Relaxed crystal structures

ZnTaN2 (Fd-3m), relaxed in r2SCAN:
{"group": "Fd-3m", "origin": 2, "cell": {"a": 8.756}, "sites": [["Zn", "16c", 0, 0, 0], ["Ta", "16d", 0.5, 0.5, 0.5], ["N", "32e", 0.2539, 0.2539, 0.2539]]}

ZnTaN2 (P63mc), relaxed in r2SCAN:
{"group": "P6_3mc", "cell": {"a": 3.048, "c": 11.123}, "sites": [["Ta", "2a", 0, 0, 0], ["N", "2b", "1/3", "2/3", 0.1234], ["N", "2b", "1/3", "2/3", 0.8965], ["Zn", "2b", "2/3", "1/3", 0.2256]]}

ZnTaN2 (R-3m), relaxed in r2SCAN:
{"group": "R-3m", "cell": {"a": 3.105, "c": 18.129}, "sites": [["Zn", "3a", 0, 0, 0], ["Ta", "3b", 0, 0, 0.5], ["N", "6c", 0, 0, 0.1048]]}

ZnTaN2 (Pmmn), relaxed in r2SCAN:
{"group": "Pmmn", "origin": 1, "cell": {"a": 3.129, "b": 3.869, "c": 9.699}, "sites": [["Ta", "2a", 0, 0, 0.1121], ["N", "2b", 0, 0.5, 0.0497], ["N", "2b", 0.5, 0, 0.2398], ["Zn", "2b", 0.5, 0, 0.4323]]}

ZnTaN2 (Immm), relaxed in r2SCAN:
{"group": "Immm", "cell": {"a": 3.167, "b": 3.93, "c": 21.009}, "sites": [["Zn", "4i", 0, 0, 0.0546], ["N", "4i", 0, 0, 0.1408], ["Ta", "4j", 0.5, 0, 0.2005], ["N", "4i", 0, 0, 0.2728]]}

ZnTaN2 (P3m1), relaxed in r2SCAN:
{"group": "P3m1", "cell": {"a": 6.194, "c": 29.91}, "sites": [["Zn", "1c", "2/3", "1/3", 0.0281], ["N", "3d", 0.8442, 0.1558, 0.0279], ["N", "1b", "1/3", "2/3", 0.029], ["Ta", "3d", 0.1637, 0.8363, 0.0648], ["N", "1a", 0, 0, 0.1021], ["N", "3d", 0.4848, 0.5152, 0.1069], ["Zn", "1c", "2/3", "1/3", 0.1308], ["Ta", "1b", "1/3", "2/3", 0.1476], ["Zn", "1a", 0, 0, 0.1718], ["N", "3d", 0.1802, 0.8198, 0.1949], ["N", "1c", "2/3", "1/3", 0.198], ["Ta", "3d", 0.4983, 0.5017, 0.2335], ["N", "1b", "1/3", "2/3", 0.2708], ["N", "3d", 0.818, 0.182, 0.2754], ["Zn", "1a", 0, 0, 0.2975], ["Ta", "1c", "2/3", "1/3", 0.3159], ["Zn", "1b", "1/3", "2/3", 0.3397], ["N", "3d", 0.5132, 0.4868, 0.3635], ["N", "1a", 0, 0, 0.3661], ["Ta", "3d", 0.8315, 0.1685, 0.4015], ["N", "1c", "2/3", "1/3", 0.4388], ["N", "3d", 0.1511, 0.8489, 0.4441], ["Zn", "1b", "1/3", "2/3", 0.4669], ["Ta", "1a", 0, 0, 0.4836], ["Zn", "1c", "2/3", "1/3", 0.5076], ["N", "3d", 0.8447, 0.1553, 0.5321], ["N", "1b", "1/3", "2/3", 0.5349], ["Ta", "3d", 0.1624, 0.8376, 0.5701], ["N", "1a", 0, 0, 0.6043], ["N", "3d", 0.4838, 0.5162, 0.6143], ["Zn", "1c", "2/3", "1/3", 0.6347], ["Ta", "1b", "1/3", "2/3", 0.6517], ["N", "3d", 0.1747, 0.8253, 0.7026], ["N", "1c", "2/3", "1/3", 0.7052], ["Ta", "3d", 0.503, 0.497, 0.7428], ["Ta", "1a", 0, 0, 0.7281], ["N", "1b", "1/3", "2/3", 0.7774], ["N", "3d", 0.8388, 0.1612, 0.7749], ["Zn", "1b", "1/3", "2/3", 0.8414], ["Zn", "3d", 0.8381, 0.1619, 0.8409], ["Zn", "1c", "2/3", "1/3", 0.903], ["Zn", "3d", 0.1726, 0.8274, 0.9014], ["Zn", "1b", "1/3", "2/3", 0.9643], ["Zn", "3d", 0.849, 0.151, 0.962]]}

ZnTaN2 (Pmma), relaxed in r2SCAN:
{"group": "Pmma", "cell": {"a": 10.375, "b": 3.934, "c": 22.974}, "sites": [["N", "4i", 0.1189, 0, 0.0207], ["Ta", "4i", 0.5594, 0, 0.0595], ["N", "4j", 0.5717, 0.5, 0.0846], ["Ta", "2e", 0.25, 0, 0.0878], ["N", "2e", 0.75, 0, 0.1027], ["N", "2f", 0.25, 0.5, 0.1166], ["Ta", "2f", 0.75, 0.5, 0.1319], ["N", "4i", 0.0755, 0, 0.137], ["Ta", "4j", 0.0612, 0.5, 0.1619], ["N", "4j", 0.6202, 0.5, 0.1983], ["N", "4j", 0.1148, 0.5, 0.2439], ["Ta", "4j", 0.5673, 0.5, 0.2783], ["N", "4i", 0.5763, 0, 0.295], ["Ta", "2f", 0.25, 0.5, 0.308], ["N", "2f", 0.75, 0.5, 0.3345], ["N", "2e", 0.25, 0, 0.3335], ["Zn", "2e", 0.75, 0, 0.3342], ["N", "4j", 0.0802, 0.5, 0.3685], ["Zn", "4i", 0.0473, 0, 0.3586], ["Zn", "4j", 0.0031, 0.5, 0.445], ["Zn", "2e", 0.25, 0, 0.4214], ["Zn", "4i", 0.6295, 0, 0.4836], ["Zn", "2f", 0.75, 0.5, 0.4212]]}

ZnTaN2 (Pmma), no spin, relaxed in r2SCAN:
{"group": "Pmma", "cell": {"a": 10.677, "b": 3.655, "c": 24.863}, "sites": [["N", "4i", 0.117, 0, 0.0194], ["Ta", "4i", 0.5567, 0, 0.055], ["N", "4j", 0.574, 0.5, 0.0844], ["Ta", "2e", 0.25, 0, 0.0799], ["N", "2e", 0.75, 0, 0.0949], ["N", "2f", 0.25, 0.5, 0.1127], ["Ta", "2f", 0.75, 0.5, 0.1282], ["N", "4i", 0.0765, 0, 0.1263], ["Ta", "4j", 0.0564, 0.5, 0.1555], ["N", "4j", 0.62, 0.5, 0.189], ["N", "4j", 0.1125, 0.5, 0.2302], ["Ta", "4j", 0.5837, 0.5, 0.2656], ["N", "4i", 0.5441, 0, 0.2923], ["Ta", "2f", 0.25, 0.5, 0.2778], ["N", "2f", 0.75, 0.5, 0.2988], ["N", "2e", 0.25, 0, 0.314], ["N", "4j", 0.0986, 0.5, 0.3967], ["Zn", "4j", -0.0583, 0.5, 0.4373], ["Zn", "2e", 0.25, 0, 0.3963], ["Zn", "2f", 0.75, 0.5, 0.3745], ["Zn", "4i", 0.4511, 0, 0.3563], ["Zn", "2c", 0, 0, 0.5], ["Zn", "2f", 0.25, 0.5, 0.4624], ["Zn", "2e", 0.75, 0, 0.4578]]}

ZnTaN2 (Cmcm), relaxed in r2SCAN:
{"group": "Cmcm", "cell": {"a": 6.151, "b": 48.737, "c": 6.162}, "sites": [["Ta", "4b", 0.5, 0, 0.5], ["N", "8g", 0.2698, 0.0021, 0.25], ["Zn", "4c", 0, 0.0224, 0.75], ["Ta", "8g", 0.2521, 0.0445, 0.25], ["N", "8f", 0, 0.0473, 0.4816], ["N", "8f", 0.5, 0.043, 0.4789], ["Zn", "4c", 0.5, 0.0674, 0.75], ["Ta", "8f", 0, 0.089, 0.4972], ["N", "8g", 0.233, 0.0925, 0.75], ["N", "8g", 0.2274, 0.0881, 0.25], ["Zn", "4c", 0.5, 0.1114, 0.25], ["Ta", "8g", 0.2402, 0.1342, 0.75], ["N", "8f", 0.5, 0.1371, 0.5142], ["N", "8f", 0, 0.1336, 0.5227], ["Zn", "4c", 0, 0.1593, 0.25], ["Ta", "8f", 0.5, 0.1766, 0.4936], ["N", "8g", 0.2764, 0.1822, 0.25], ["N", "8g", 0.2772, 0.1781, 0.75], ["Zn", "4c", 0, 0.1995, 0.75], ["Zn", "8g", 0.2176, 0.2225, 0.25], ["Zn", "8f", 0.5, 0.2537, 0.4527]]}

ZnTaN2 (R-3m), relaxed in r2SCAN:
{"group": "R-3m", "cell": {"a": 6.201, "c": 90.109}, "sites": [["Ta", "3a", 0, 0, 0], ["Ta", "9e", 0.5, 0, 0], ["N", "6c", "2/3", "1/3", 0.0122], ["N", "18h", 0.1715, 0.8285, 0.0122], ["Ta", "6c", "1/3", "2/3", 0.0292], ["Zn", "6c", "2/3", "1/3", 0.0347], ["N", "18h", 0.4833, 0.5167, 0.0419], ["N", "6c", 0, 0, 0.0451], ["Ta", "18h", 0.1626, 0.8374, 0.0562], ["N", "6c", "1/3", "2/3", 0.068], ["N", "18h", 0.8455, 0.1545, 0.0692], ["Zn", "6c", "2/3", "1/3", 0.0769], ["Ta", "6c", 0, 0, 0.0849], ["Zn", "6c", "1/3", "2/3", 0.09], ["N", "18h", 0.1514, 0.8486, 0.0984], ["N", "6c", "2/3", "1/3", 0.1001], ["Ta", "18h", 0.8304, 0.1696, 0.1124], ["N", "6c", 0, 0, 0.1243], ["N", "18h", 0.5107, 0.4893, 0.1246], ["Zn", "6c", "1/3", "2/3", 0.1235], ["Zn", "6c", 0, 0, 0.1459], ["Zn", "18h", 0.5107, 0.4893, 0.1464], ["Zn", "3b", 0, 0, 0.5], ["Zn", "9d", 0.5, 0, 0.5]]}

ZnTaN2 (P3m1), relaxed in r2SCAN:
{"group": "P3m1", "cell": {"a": 6.172, "c": 26.806}, "sites": [["Ta", "1a", 0, 0, 0], ["Zn", "1c", "2/3", "1/3", 0.0258], ["N", "3d", 0.8463, 0.1537, 0.053], ["N", "1b", "1/3", "2/3", 0.0562], ["Ta", "3d", 0.165, 0.835, 0.0954], ["N", "1a", 0, 0, 0.1379], ["N", "3d", 0.4852, 0.5148, 0.1433], ["Zn", "1c", "2/3", "1/3", 0.1656], ["Ta", "1b", "1/3", "2/3", 0.1874], ["Zn", "1a", 0, 0, 0.213], ["N", "3d", 0.1803, 0.8197, 0.2418], ["N", "1c", "2/3", "1/3", 0.2458], ["Ta", "3d", 0.4991, 0.5009, 0.2837], ["N", "1b", "1/3", "2/3", 0.3274], ["N", "3d", 0.8253, 0.1747, 0.33], ["Ta", "1a", 0, 0, 0.3522], ["Zn", "1b", "1/3", "2/3", 0.3989], ["N", "1a", 0, 0, 0.4229], ["Zn", "3d", 0.1577, 0.8423, 0.4649], ["Zn", "1c", "2/3", "1/3", 0.4691], ["Zn", "1c", "2/3", "1/3", 0.3796], ["Zn", "1b", "1/3", "2/3", 0.9791], ["N", "3d", 0.1517, 0.8483, 0.9546], ["N", "1c", "2/3", "1/3", 0.9495], ["Ta", "3d", 0.832, 0.168, 0.9079], ["N", "1a", 0, 0, 0.8678], ["N", "3d", 0.5132, 0.4868, 0.8645], ["Zn", "1b", "1/3", "2/3", 0.8396], ["Ta", "1c", "2/3", "1/3", 0.8125], ["Zn", "1a", 0, 0, 0.7918], ["N", "3d", 0.8172, 0.1828, 0.7664], ["N", "1b", "1/3", "2/3", 0.7599], ["Ta", "3d", 0.4978, 0.5022, 0.7196], ["N", "1c", "2/3", "1/3", 0.6787], ["N", "3d", 0.168, 0.832, 0.6802], ["Ta", "1a", 0, 0, 0.6532], ["Zn", "1c", "2/3", "1/3", 0.6075], ["N", "1a", 0, 0, 0.5809], ["Zn", "3d", 0.8389, 0.1611, 0.5404], ["Zn", "1b", "1/3", "2/3", 0.5343]]}

ZnTaN2 (R3m), relaxed in r2SCAN:
{"group": "R3m", "cell": {"a": 6.198, "c": 89.61}, "sites": [["Zn", "3a", "2/3", "1/3", 0.0094], ["N", "9b", 0.8438, 0.1562, 0.0085], ["N", "3a", "1/3", "2/3", 0.0089], ["Ta", "9b", 0.1638, 0.8362, 0.0208], ["N", "3a", 0, 0, 0.0333], ["N", "9b", 0.485, 0.515, 0.0349], ["Zn", "3a", "2/3", "1/3", 0.043], ["Ta", "3a", "1/3", "2/3", 0.0484], ["Zn", "3a", 0, 0, 0.0565], ["N", "9b", 0.1803, 0.8197, 0.0643], ["N", "3a", "2/3", "1/3", 0.0653], ["Ta", "9b", 0.4982, 0.5018, 0.0771], ["N", "3a", "1/3", "2/3", 0.0896], ["N", "9b", 0.8179, 0.1821, 0.0911], ["Zn", "3a", 0, 0, 0.0985], ["Ta", "3a", "2/3", "1/3", 0.1046], ["Zn", "3a", "1/3", "2/3", 0.1126], ["N", "9b", 0.5132, 0.4868, 0.1205], ["N", "3a", 0, 0, 0.1214], ["Ta", "9b", 0.8316, 0.1684, 0.1332], ["N", "3a", "2/3", "1/3", 0.1457], ["N", "9b", 0.1511, 0.8489, 0.1474], ["Zn", "3a", "1/3", "2/3", 0.155], ["Ta", "3a", 0, 0, 0.1606], ["Zn", "3a", "2/3", "1/3", 0.1686], ["N", "9b", 0.8448, 0.1552, 0.1768], ["N", "3a", "1/3", "2/3", 0.1777], ["Ta", "9b", 0.1624, 0.8376, 0.1895], ["N", "3a", 0, 0, 0.2009], ["N", "9b", 0.4838, 0.5162, 0.2042], ["Zn", "3a", "2/3", "1/3", 0.211], ["Ta", "3a", "1/3", "2/3", 0.2167], ["N", "9b", 0.1751, 0.8249, 0.2336], ["N", "3a", "2/3", "1/3", 0.2345], ["Ta", "9b", 0.503, 0.497, 0.2471], ["Ta", "3a", 0, 0, 0.2419], ["N", "3a", "1/3", "2/3", 0.2587], ["N", "9b", 0.8393, 0.1607, 0.2577], ["Zn", "3a", "1/3", "2/3", 0.2803], ["Zn", "9b", 0.8491, 0.1509, 0.2796], ["Zn", "3a", "2/3", "1/3", 0.2978], ["Zn", "9b", 0.1728, 0.8272, 0.3007], ["Zn", "3a", "1/3", "2/3", 0.9871], ["Zn", "9b", 0.8519, 0.1481, 0.9866]]}

ZnTaN2 (P21/m), relaxed in r2SCAN:
{"group": "P2_1/m", "cell": {"a": 7.738, "b": 3.145, "c": 8.891, "beta": 105.99}, "sites": [["Zn", "2e", 0.0362, 0.25, 0.2596], ["Zn", "2e", 0.8761, 0.25, 0.48], ["Ta", "2e", 0.3113, 0.25, 0.0117], ["Ta", "2e", 0.5351, 0.25, 0.668], ["N", "2e", 0.2809, 0.25, 0.239], ["N", "2e", 0.4819, 0.25, 0.8697], ["N", "2e", 0.6222, 0.25, 0.4458], ["N", "2e", 0.8329, 0.25, 0.0763]]}
